Relaxed structures from a DFT study of interstitial C at the metastable form of the coincidence interface of NiAl(110) with N-terminated wurtzite AlN(000-1)

They can include metastable forms and reference structures, such as a clean host or a free molecule. Learned potentials proposed many of the starting structures, and made any amorphous part.

A periodic cell (Al98CN44Ni54), relaxed in r2SCAN with the first 38 atoms held:
197
Lattice="0 8.0993 0 -11.4542 0 0 0.1889 -0.3385 24.4539" pbc="T T T"
N -10.871 3.323 20.532
N -3.589 7.029 20.545
N -6.723 7.764 20.53
N -9.821 0.411 20.607
N -1.492 1.144 20.635
N -4.625 1.876 20.607
N -7.736 2.589 20.554
N -2.55 4.084 20.575
N -5.661 4.83 20.601
N -8.753 5.549 20.598
N -0.423 6.28 20.581
Al -6.376 1.395 21.144
Al -10.5 5.042 21.148
Al -2.197 5.852 21.076
Al -5.342 6.616 21.146
Al -3.248 0.661 21.201
Al -9.485 2.189 21.177
Al -1.157 2.929 21.226
Al -7.391 4.315 21.241
Al -8.442 7.317 21.246
Al -0.1 -0.074 21.276
Al -4.289 3.638 21.269
Ni -6.408 7.71 23.436
Ni -9.312 3.598 23.514
Ni -3.569 7.716 23.55
Ni -0.73 3.635 23.642
Al -10.753 1.602 23.724
Al -7.868 1.613 23.695
Al -4.984 1.639 23.67
Al -2.144 1.629 23.71
Ni -6.478 3.649 23.66
Ni -3.63 3.664 23.713
Al -7.865 5.667 23.731
Al -5.024 5.658 23.745
Ni -9.245 7.667 23.692
Ni -0.677 7.699 23.726
Al -10.72 5.675 23.776
Al -2.141 5.668 23.79
Al -10.905 3.983 1.209
Al -8.07 3.983 1.213
Al -2.331 3.998 1.242
Al -8.017 8.043 1.211
Al -5.205 8.054 1.167
Al -2.354 8.05 1.222
Ni -9.473 1.942 1.262
Ni -6.614 1.986 1.256
Ni -3.777 1.99 1.285
Ni -0.908 1.961 1.29
Al -5.207 3.998 1.251
Ni -9.456 6.016 1.306
Ni -6.629 6.003 1.317
Ni -3.791 6.029 1.283
Ni -0.886 6.02 1.287
Al -10.903 8.04 1.255
Ni -3.768 -0.03 3.238
Ni -9.486 4.01 3.246
Ni -6.601 8.054 3.239
Ni -9.475 -0.039 3.275
Ni -0.905 -0.036 3.271
Al -10.919 1.987 3.274
Al -8.046 1.984 3.267
Al -5.181 1.987 3.274
Al -2.335 1.99 3.282
Ni -6.614 4.01 3.286
Ni -3.757 4.014 3.298
Ni -0.898 4.007 3.26
Al -10.92 6.035 3.292
Al -8.048 6.038 3.307
Al -5.178 6.04 3.302
Al -2.333 6.039 3.286
Ni -6.582 2.02 5.249
Al -10.919 -0.014 5.294
Al -8.032 -0.016 5.273
Al -5.172 -0.015 5.298
Al -2.332 -0.014 5.297
Ni -9.496 2.006 5.265
Ni -3.741 2.015 5.309
Ni -0.92 2.009 5.292
Al -10.934 4.035 5.295
Al -8.056 4.041 5.277
Al -5.168 4.037 5.323
Al -2.32 4.035 5.327
Ni -6.587 6.047 5.313
Ni -9.508 6.062 5.309
Ni -3.731 6.056 5.328
Ni -0.914 6.075 5.31
Al -8.019 2.042 7.203
Ni -9.457 0.002 7.317
Ni -6.607 0.015 7.308
Ni -3.715 0.003 7.333
Ni -0.899 0.017 7.311
Al -10.945 2.02 7.281
Al -5.172 2.039 7.322
Ni -9.489 4.05 7.299
Ni -6.624 4.118 7.312
Al -10.943 6.068 7.323
Al -8.054 6.092 7.27
Al -2.327 2.022 7.411
Ni -3.734 4.049 7.389
Ni -0.926 4.037 7.369
Al -5.155 6.085 7.351
Al -2.301 6.066 7.406
Ni -9.422 2.047 9.128
Ni -6.704 2.215 9.186
Ni -9.465 6.084 9.237
Al -10.822 -0.026 9.328
Al -5.14 -0.017 9.294
Al -10.873 4.002 9.31
Ni -6.71 6.119 9.306
Al -2.218 -0.023 9.371
Al -8.058 0.132 9.395
Al -2.342 3.99 9.433
Al -8.142 4.103 9.399
Al -5.25 4.102 9.352
Ni -0.767 1.949 9.469
Ni -3.881 2.019 9.48
Ni -0.778 5.994 9.529
Ni -3.718 6.068 9.492
C -6.631 7.573 10.685
Ni -3.592 0.048 11.229
Ni -0.622 -0.044 11.285
Al -6.092 1.432 11.263
Al -10.357 1.996 11.255
Ni -0.78 3.85 11.251
Ni -3.99 3.977 11.301
Ni -6.776 4.236 11.266
Al -10.578 5.844 11.349
Ni -8.161 6.644 11.285
Al -2.282 5.977 11.421
Al -5.286 6.242 11.406
Al -2.351 2.059 11.499
N -9.601 2.136 13.002
N -3.214 0.747 13.116
N -6.348 1.411 13.104
N -1.252 2.883 13.096
N -7.387 4.34 13.147
N -10.58 5.155 13.137
N -8.465 7.274 13.15
N -0.142 -0.058 13.199
N -4.265 3.641 13.229
N -2.211 5.874 13.297
N -5.308 6.554 13.265
Al -7.794 2.597 13.591
Al -9.836 0.36 13.666
Al -4.618 1.9 13.733
Al -10.922 3.372 13.667
Al -8.765 5.521 13.686
Al -6.727 7.74 13.674
Al -1.464 1.109 13.793
Al -2.568 4.11 13.775
Al -5.666 4.777 13.763
Al -0.476 6.324 13.81
Al -3.584 7.079 13.768
N -7.771 2.576 15.538
N -9.834 0.383 15.584
N -4.626 1.856 15.626
N -10.885 3.335 15.573
N -8.791 5.518 15.602
N -6.717 7.752 15.598
N -1.501 1.132 15.658
N -2.535 4.074 15.67
N -5.667 4.791 15.657
N -0.45 6.283 15.686
N -3.579 7.042 15.666
Al -0.106 -0.052 16.226
Al -3.252 0.693 16.24
Al -6.387 1.408 16.167
Al -9.497 2.135 16.16
Al -1.162 2.892 16.221
Al -4.292 3.617 16.216
Al -7.42 4.33 16.173
Al -10.521 5.084 16.202
Al -2.206 5.839 16.229
Al -5.343 6.565 16.184
Al -8.46 7.289 16.165
N -0.121 -0.023 18.121
N -3.246 0.722 18.13
N -6.375 1.442 18.075
N -9.496 2.166 18.066
N -1.165 2.909 18.107
N -4.296 3.646 18.112
N -7.416 4.372 18.085
N -10.523 5.11 18.101
N -2.204 5.861 18.127
N -5.342 6.592 18.09
N -8.47 7.323 18.076
Al -6.726 7.78 18.635
Al -9.827 0.417 18.695
Al -1.496 1.16 18.723
Al -4.636 1.898 18.694
Al -7.754 2.621 18.654
Al -10.87 3.35 18.654
Al -2.552 4.092 18.68
Al -5.674 4.834 18.683
Al -8.773 5.568 18.683
Al -0.441 6.309 18.675
Al -3.598 7.053 18.652

A slab (Al98CN44Ni54, net moment 2.7 μB), relaxed in r2SCAN with the first 38 atoms held:
197
Lattice="0 8.0993 0 -11.4542 0 0 0 0 35.63" pbc="T T F"
N -9.821 0.411 13.834
N -4.625 1.876 13.835
N -7.736 2.589 13.781
N -10.871 3.323 13.76
N -2.55 4.084 13.802
N -5.661 4.83 13.828
N -8.753 5.549 13.825
N -0.423 6.28 13.809
N -3.589 7.029 13.772
N -6.723 7.764 13.758
N -1.492 1.144 13.863
Al -2.197 5.852 14.303
Al -3.248 0.661 14.429
Al -6.376 1.395 14.372
Al -9.485 2.189 14.405
Al -10.5 5.042 14.375
Al -5.342 6.616 14.374
Al -1.157 2.929 14.454
Al -4.289 3.638 14.496
Al -7.391 4.315 14.469
Al -8.442 7.317 14.474
Al -0.1 8.026 14.504
Ni -9.312 3.598 16.742
Ni -6.408 7.71 16.663
Ni -3.569 7.716 16.778
Al -7.868 1.613 16.922
Al -4.984 1.639 16.898
Al -2.144 1.629 16.937
Ni -6.478 3.649 16.888
Ni -0.73 3.635 16.87
Ni -3.63 3.664 16.94
Ni -9.245 7.667 16.92
Al -10.753 1.602 16.951
Al -10.72 5.675 17.004
Al -7.865 5.667 16.959
Al -5.024 5.658 16.972
Al -2.141 5.668 17.018
Ni -0.677 7.699 16.954
C -10.033 6.706 6.242
N -11.028 7.62 6.237
N -3.278 0.717 6.491
N -6.448 1.36 6.55
N -1.109 3.027 6.504
N -7.304 4.341 6.507
N -10.363 5.366 6.459
N -2.253 5.89 6.548
N -8.704 7.158 6.461
N -9.481 2.302 6.554
N -4.271 3.601 6.635
N -5.361 6.593 6.632
Al -1.717 1.415 6.942
Al -4.683 1.792 6.909
Al -7.726 2.642 6.898
Al -10.843 3.433 6.886
Al -2.499 4.149 6.92
Al -3.549 7.088 6.929
Al -6.824 7.733 6.901
Al -9.766 0.625 7.009
Al -5.662 4.789 6.996
Al -0.591 6.264 6.999
Al -8.585 5.362 7.114
N -1.458 1.133 8.815
N -6.752 7.723 8.847
N -9.831 0.421 8.894
N -4.631 1.873 8.883
N -7.722 2.605 8.922
N -10.852 3.419 8.868
N -2.552 4.073 8.904
N -5.626 4.817 8.927
N -0.447 6.311 8.899
N -3.604 7.041 8.912
N -8.757 5.533 8.97
Al -3.236 0.7 9.375
Al -6.374 1.407 9.375
Al -9.482 2.206 9.381
Al -1.137 2.92 9.364
Al -4.276 3.617 9.441
Al -2.223 5.844 9.387
Al -5.332 6.579 9.425
Al -0.115 8.068 9.437
Al -7.364 4.341 9.457
Al -10.524 5.131 9.461
Al -8.477 7.314 9.451
N -3.23 0.728 11.33
N -6.36 1.429 11.325
N -9.496 2.187 11.327
N -1.162 2.915 11.315
N -2.198 5.867 11.346
N -5.339 6.603 11.345
N -4.291 3.649 11.362
N -7.393 4.388 11.372
N -10.526 5.141 11.372
N -8.469 7.343 11.354
N -0.127 8.089 11.355
Al -7.742 2.618 11.848
Al -3.583 7.064 11.836
Al -9.835 0.44 11.902
Al -1.498 1.176 11.913
Al -4.623 1.893 11.883
Al -10.875 3.363 11.852
Al -2.541 4.097 11.866
Al -5.655 4.84 11.903
Al -8.768 5.576 11.898
Al -0.452 6.325 11.883
Al -6.717 7.785 11.857
Al -10.716 3.633 18.892
Al -7.886 3.632 18.89
Al -5.026 3.645 18.93
Al -2.144 3.646 18.926
Al -10.715 7.691 18.94
Al -7.833 7.693 18.891
Al -5.023 7.704 18.854
Al -2.168 7.701 18.913
Ni -9.284 1.591 18.953
Ni -6.434 1.634 18.952
Ni -3.597 1.637 18.979
Ni -0.718 1.614 18.979
Ni -9.268 5.665 18.99
Ni -6.448 5.654 18.996
Ni -3.607 5.677 18.971
Ni -0.698 5.671 18.974
Ni -9.292 3.641 20.931
Ni -0.702 3.642 20.935
Ni -6.436 7.694 20.931
Ni -3.597 7.7 20.934
Al -10.721 1.618 20.966
Al -7.865 1.616 20.971
Al -5.019 1.618 20.974
Al -2.151 1.619 20.973
Ni -6.448 3.644 20.965
Ni -3.587 3.646 20.967
Al -10.725 5.667 20.976
Al -7.866 5.668 20.99
Al -5.011 5.673 20.982
Al -2.149 5.673 20.971
Ni -9.28 7.692 20.966
Ni -0.712 7.696 20.962
Ni -9.293 1.613 22.992
Ni -6.444 1.629 22.995
Ni -3.594 1.62 22.988
Ni -0.699 1.612 22.975
Al -10.719 3.644 22.983
Al -7.883 3.641 22.993
Al -5.021 3.643 22.995
Al -2.132 3.643 22.971
Ni -9.298 5.677 22.997
Ni -6.439 5.655 22.992
Ni -3.581 5.664 22.993
Ni -0.709 5.676 22.986
Al -10.718 7.694 22.99
Al -7.855 7.696 23.007
Al -5.026 7.694 22.998
Al -2.156 7.694 22.983
Al -10.713 1.619 25.002
Al -7.866 1.617 25.017
Al -5.036 1.618 25.027
Al -2.147 1.616 24.963
Ni -6.477 3.647 25.045
Ni -3.571 3.641 24.988
Ni -0.693 3.638 25.008
Al -10.738 5.668 24.996
Al -7.861 5.672 24.998
Al -5.013 5.675 25.009
Al -2.138 5.675 24.996
Ni -3.606 7.699 25.029
Ni -0.684 7.699 25.011
Ni -9.282 3.646 25.069
Ni -9.279 7.689 25.066
Ni -6.463 7.697 25.102
Ni -0.729 1.621 26.94
Ni -9.316 5.678 26.931
Ni -9.295 1.602 26.992
Ni -3.548 1.603 26.974
Al -4.974 3.643 26.975
Al -2.149 3.655 26.991
Ni -6.432 5.661 26.988
Ni -3.571 5.699 27.007
Ni -0.695 5.674 27.019
Al -2.128 7.692 26.981
Ni -6.495 1.643 27.055
Al -10.703 3.638 27.088
Al -10.686 7.697 27.103
Al -5.066 7.713 27.122
Al -7.915 3.634 27.212
Al -7.881 7.674 27.229
Ni -6.204 3.698 28.898
Ni -3.537 3.669 28.924
Ni -0.793 3.664 28.905
Ni -7.956 5.494 28.852
Ni -3.499 7.705 28.907
Ni -0.782 7.689 28.912
Al -10.839 1.626 28.962
Al -4.943 1.632 29.035
Al -10.634 5.661 29.016
Al -5.018 5.731 29.072
Al -2.14 5.679 29.148
Al -2.144 1.633 29.151

A slab (Al98N44Ni54, net moment 6.8 μB), relaxed in r2SCAN with the first 38 atoms held:
196
Lattice="0 8.0993 0 -11.4542 0 0 0 0 35.63" pbc="T T F"
N -9.821 0.411 13.834
N -4.625 1.876 13.835
N -7.736 2.589 13.781
N -10.871 3.323 13.76
N -2.55 4.084 13.802
N -5.661 4.83 13.828
N -8.753 5.549 13.825
N -0.423 6.28 13.809
N -3.589 7.029 13.772
N -6.723 7.764 13.758
N -1.492 1.144 13.863
Al -2.197 5.852 14.303
Al -3.248 0.661 14.429
Al -6.376 1.395 14.372
Al -9.485 2.189 14.405
Al -10.5 5.042 14.375
Al -5.342 6.616 14.374
Al -1.157 2.929 14.454
Al -4.289 3.638 14.496
Al -7.391 4.315 14.469
Al -8.442 7.317 14.474
Al -0.1 8.026 14.504
Ni -9.312 3.598 16.742
Ni -6.408 7.71 16.663
Ni -3.569 7.716 16.778
Al -7.868 1.613 16.922
Al -4.984 1.639 16.898
Al -2.144 1.629 16.937
Ni -6.478 3.649 16.888
Ni -0.73 3.635 16.87
Ni -3.63 3.664 16.94
Ni -9.245 7.667 16.92
Al -10.753 1.602 16.951
Al -10.72 5.675 17.004
Al -7.865 5.667 16.959
Al -5.024 5.658 16.972
Al -2.141 5.668 17.018
Ni -0.677 7.699 16.954
N -3.242 0.711 6.541
N -7.406 4.402 6.5
N -8.447 7.345 6.505
N -6.364 1.462 6.627
N -9.495 2.189 6.628
N -1.161 2.936 6.551
N -4.282 3.663 6.621
N -10.528 5.142 6.633
N -2.201 5.874 6.555
N -5.321 6.617 6.635
N -0.12 8.091 6.62
Al -9.775 0.375 6.944
Al -1.539 1.205 6.923
Al -2.487 4.129 6.93
Al -5.718 4.828 6.947
Al -8.72 5.599 6.892
Al -3.521 7.067 6.937
Al -4.57 1.856 6.959
Al -7.734 2.703 6.955
Al -10.918 3.358 6.976
Al -0.505 6.308 6.976
Al -6.764 7.777 6.954
N -9.842 0.416 8.888
N -1.482 1.127 8.895
N -4.627 1.892 8.897
N -7.742 2.596 8.899
N -10.852 3.355 8.915
N -2.548 4.079 8.905
N -5.648 4.825 8.891
N -8.791 5.554 8.884
N -0.434 6.298 8.917
N -3.585 7.032 8.915
N -6.687 7.769 8.902
Al -3.235 0.697 9.396
Al -6.36 1.429 9.43
Al -9.487 2.16 9.432
Al -1.164 2.894 9.394
Al -4.283 3.645 9.437
Al -7.41 4.378 9.385
Al -10.511 5.115 9.438
Al -2.202 5.843 9.395
Al -5.317 6.58 9.428
Al -8.457 7.315 9.377
Al -0.119 8.064 9.444
N -3.243 0.727 11.345
N -6.361 1.45 11.347
N -9.489 2.177 11.345
N -1.168 2.918 11.334
N -7.404 4.393 11.331
N -2.195 5.868 11.349
N -5.334 6.598 11.347
N -8.463 7.341 11.322
N -4.295 3.659 11.356
N -10.521 5.129 11.361
N -0.121 8.084 11.368
Al -3.583 7.06 11.844
Al -6.719 7.785 11.845
Al -9.827 0.423 11.904
Al -1.498 1.17 11.911
Al -4.62 1.903 11.895
Al -7.744 2.635 11.861
Al -10.876 3.361 11.855
Al -2.544 4.101 11.873
Al -5.667 4.841 11.897
Al -8.769 5.582 11.885
Al -0.443 6.318 11.879
Al -10.716 3.633 18.892
Al -7.886 3.632 18.89
Al -5.026 3.645 18.93
Al -2.144 3.646 18.926
Al -10.715 7.691 18.94
Al -7.833 7.693 18.891
Al -5.023 7.704 18.854
Al -2.169 7.701 18.913
Ni -9.284 1.591 18.953
Ni -6.434 1.635 18.952
Ni -3.597 1.637 18.979
Ni -0.718 1.614 18.978
Ni -9.267 5.666 18.99
Ni -6.448 5.654 18.996
Ni -3.607 5.677 18.971
Ni -0.698 5.671 18.974
Ni -9.292 3.641 20.931
Ni -0.702 3.642 20.935
Ni -6.436 7.694 20.931
Ni -3.597 7.7 20.934
Al -10.721 1.618 20.966
Al -7.865 1.616 20.971
Al -5.019 1.619 20.974
Al -2.151 1.619 20.973
Ni -6.448 3.644 20.965
Ni -3.587 3.646 20.967
Al -10.725 5.667 20.976
Al -7.866 5.668 20.99
Al -5.011 5.673 20.982
Al -2.149 5.673 20.971
Ni -9.28 7.692 20.966
Ni -0.712 7.696 20.962
Ni -9.292 1.613 22.992
Ni -6.444 1.629 22.995
Ni -3.594 1.62 22.988
Ni -0.699 1.612 22.975
Al -10.719 3.644 22.983
Al -7.883 3.641 22.993
Al -5.021 3.643 22.995
Al -2.132 3.644 22.971
Ni -9.298 5.678 22.997
Ni -6.439 5.655 22.992
Ni -3.581 5.664 22.993
Ni -0.709 5.676 22.986
Al -10.718 7.694 22.99
Al -7.855 7.696 23.007
Al -5.026 7.694 22.998
Al -2.156 7.694 22.983
Al -10.713 1.619 25.002
Al -7.866 1.617 25.017
Al -5.036 1.618 25.027
Al -2.146 1.616 24.963
Ni -6.477 3.647 25.045
Ni -3.571 3.641 24.988
Ni -0.693 3.639 25.008
Al -10.738 5.668 24.996
Al -7.861 5.672 24.998
Al -5.013 5.675 25.009
Al -2.138 5.675 24.996
Ni -3.606 7.7 25.029
Ni -0.684 7.699 25.011
Ni -9.282 3.646 25.069
Ni -9.279 7.69 25.066
Ni -6.463 7.698 25.102
Ni -0.729 1.621 26.94
Ni -9.316 5.679 26.931
Ni -9.295 1.603 26.992
Ni -3.548 1.604 26.974
Al -4.974 3.643 26.975
Al -2.149 3.656 26.991
Ni -6.432 5.661 26.988
Ni -3.571 5.7 27.007
Ni -0.695 5.674 27.019
Al -2.128 7.693 26.981
Ni -6.495 1.644 27.055
Al -10.702 3.639 27.088
Al -10.686 7.697 27.103
Al -5.066 7.714 27.122
Al -7.915 3.635 27.212
Al -7.881 7.674 27.229
Ni -6.204 3.699 28.898
Ni -3.537 3.67 28.924
Ni -0.793 3.664 28.905
Ni -7.956 5.494 28.852
Ni -3.498 7.706 28.907
Ni -0.782 7.689 28.912
Al -10.839 1.626 28.962
Al -4.943 1.632 29.035
Al -10.634 5.661 29.017
Al -5.018 5.732 29.072
Al -2.14 5.68 29.148
Al -2.144 1.633 29.151

A slab (Al98CN44Ni54, net moment 2.8 μB), relaxed in r2SCAN with the first 38 atoms held:
197
Lattice="0 8.0993 0 -11.4542 0 0 0 0 35.63" pbc="T T F"
N -9.821 0.411 13.834
N -4.625 1.876 13.835
N -7.736 2.589 13.781
N -10.871 3.323 13.76
N -2.55 4.084 13.802
N -5.661 4.83 13.828
N -8.753 5.549 13.825
N -0.423 6.28 13.809
N -3.589 7.029 13.772
N -6.723 7.764 13.758
N -1.492 1.144 13.863
Al -2.197 5.852 14.303
Al -3.248 0.661 14.429
Al -6.376 1.395 14.372
Al -9.485 2.189 14.405
Al -10.5 5.042 14.375
Al -5.342 6.616 14.374
Al -1.157 2.929 14.454
Al -4.289 3.638 14.496
Al -7.391 4.315 14.469
Al -8.442 7.317 14.474
Al -0.1 8.026 14.504
Ni -9.312 3.598 16.742
Ni -6.408 7.71 16.663
Ni -3.569 7.716 16.778
Al -7.868 1.613 16.922
Al -4.984 1.639 16.898
Al -2.144 1.629 16.937
Ni -6.478 3.649 16.888
Ni -0.73 3.635 16.87
Ni -3.63 3.664 16.94
Ni -9.245 7.667 16.92
Al -10.753 1.602 16.951
Al -10.72 5.675 17.004
Al -7.865 5.667 16.959
Al -5.024 5.658 16.972
Al -2.141 5.668 17.018
Ni -0.677 7.699 16.954
C -4.685 7.656 6.012
N -3.784 0.406 6.165
N -5.447 6.715 6.172
N -6.453 1.496 6.535
N -1.188 2.913 6.513
N -4.276 3.692 6.524
N -2.103 5.796 6.486
N -8.526 7.335 6.517
N -0.129 8.03 6.516
N -9.533 2.188 6.646
N -7.398 4.436 6.554
N -10.504 5.113 6.641
Al -9.871 0.362 6.924
Al -4.794 2.025 6.923
Al -7.747 2.687 6.936
Al -2.531 4.086 6.893
Al -5.658 4.796 6.874
Al -8.738 5.608 6.94
Al -0.44 6.312 6.937
Al -1.206 1.232 6.982
Al -10.951 3.366 6.963
Al -6.938 7.944 6.976
Al -3.098 6.994 7.199
N -4.6 1.865 8.848
N -5.648 4.879 8.825
N -9.831 0.426 8.904
N -1.539 1.104 8.851
N -7.753 2.632 8.909
N -10.867 3.342 8.914
N -2.536 4.082 8.921
N -8.798 5.556 8.905
N -0.428 6.271 8.936
N -3.555 7.048 8.946
N -6.696 7.754 8.872
Al -6.364 1.435 9.365
Al -9.484 2.167 9.435
Al -1.182 2.896 9.386
Al -4.282 3.652 9.355
Al -7.399 4.397 9.38
Al -5.336 6.592 9.435
Al -8.468 7.321 9.394
Al -0.111 8.04 9.408
Al -3.254 0.734 9.479
Al -10.516 5.099 9.45
Al -2.149 5.792 9.474
N -6.36 1.448 11.314
N -1.171 2.905 11.329
N -4.306 3.66 11.319
N -7.393 4.402 11.329
N -5.326 6.606 11.339
N -8.461 7.34 11.332
N -3.244 0.73 11.374
N -9.489 2.182 11.352
N -10.518 5.123 11.373
N -2.196 5.865 11.383
N -0.128 8.086 11.351
Al -7.739 2.638 11.846
Al -6.72 7.794 11.843
Al -9.829 0.427 11.895
Al -1.489 1.167 11.927
Al -4.636 1.916 11.893
Al -10.877 3.356 11.857
Al -2.556 4.086 11.868
Al -5.662 4.842 11.894
Al -8.765 5.58 11.887
Al -0.433 6.321 11.883
Al -3.583 7.059 11.867
Al -10.716 3.633 18.892
Al -7.886 3.632 18.89
Al -5.026 3.645 18.93
Al -2.144 3.646 18.926
Al -10.715 7.691 18.94
Al -7.833 7.693 18.891
Al -5.023 7.705 18.854
Al -2.169 7.701 18.913
Ni -9.284 1.591 18.953
Ni -6.434 1.635 18.952
Ni -3.597 1.637 18.979
Ni -0.718 1.614 18.978
Ni -9.267 5.665 18.99
Ni -6.448 5.654 18.996
Ni -3.607 5.677 18.97
Ni -0.698 5.671 18.974
Ni -9.292 3.641 20.931
Ni -0.702 3.642 20.935
Ni -6.436 7.694 20.931
Ni -3.597 7.7 20.934
Al -10.721 1.618 20.966
Al -7.865 1.616 20.971
Al -5.019 1.618 20.974
Al -2.151 1.619 20.973
Ni -6.448 3.644 20.965
Ni -3.587 3.645 20.967
Al -10.725 5.667 20.976
Al -7.866 5.668 20.99
Al -5.011 5.673 20.982
Al -2.149 5.673 20.971
Ni -9.28 7.692 20.966
Ni -0.712 7.696 20.962
Ni -9.292 1.613 22.992
Ni -6.444 1.629 22.995
Ni -3.594 1.62 22.988
Ni -0.699 1.612 22.975
Al -10.719 3.644 22.983
Al -7.883 3.641 22.993
Al -5.021 3.643 22.995
Al -2.132 3.643 22.971
Ni -9.298 5.677 22.997
Ni -6.439 5.655 22.992
Ni -3.581 5.664 22.993
Ni -0.709 5.676 22.986
Al -10.718 7.694 22.99
Al -7.855 7.696 23.007
Al -5.026 7.694 22.998
Al -2.156 7.693 22.983
Al -10.713 1.619 25.002
Al -7.866 1.617 25.017
Al -5.036 1.618 25.027
Al -2.146 1.616 24.963
Ni -6.477 3.647 25.044
Ni -3.571 3.641 24.987
Ni -0.693 3.638 25.008
Al -10.738 5.668 24.996
Al -7.861 5.672 24.998
Al -5.013 5.675 25.009
Al -2.138 5.675 24.996
Ni -3.606 7.699 25.029
Ni -0.684 7.699 25.011
Ni -9.282 3.646 25.069
Ni -9.279 7.689 25.066
Ni -6.463 7.697 25.102
Ni -0.729 1.621 26.94
Ni -9.316 5.678 26.931
Ni -9.295 1.603 26.992
Ni -3.548 1.603 26.974
Al -4.974 3.643 26.975
Al -2.149 3.655 26.991
Ni -6.432 5.661 26.988
Ni -3.571 5.7 27.007
Ni -0.695 5.674 27.019
Al -2.128 7.692 26.981
Ni -6.495 1.643 27.055
Al -10.702 3.638 27.088
Al -10.686 7.697 27.103
Al -5.066 7.713 27.122
Al -7.915 3.635 27.212
Al -7.881 7.674 27.229
Ni -6.204 3.698 28.898
Ni -3.537 3.669 28.924
Ni -0.793 3.664 28.905
Ni -7.956 5.494 28.852
Ni -3.498 7.705 28.907
Ni -0.782 7.689 28.912
Al -10.839 1.626 28.962
Al -4.943 1.632 29.035
Al -10.634 5.661 29.016
Al -5.018 5.732 29.072
Al -2.14 5.679 29.148
Al -2.144 1.633 29.151
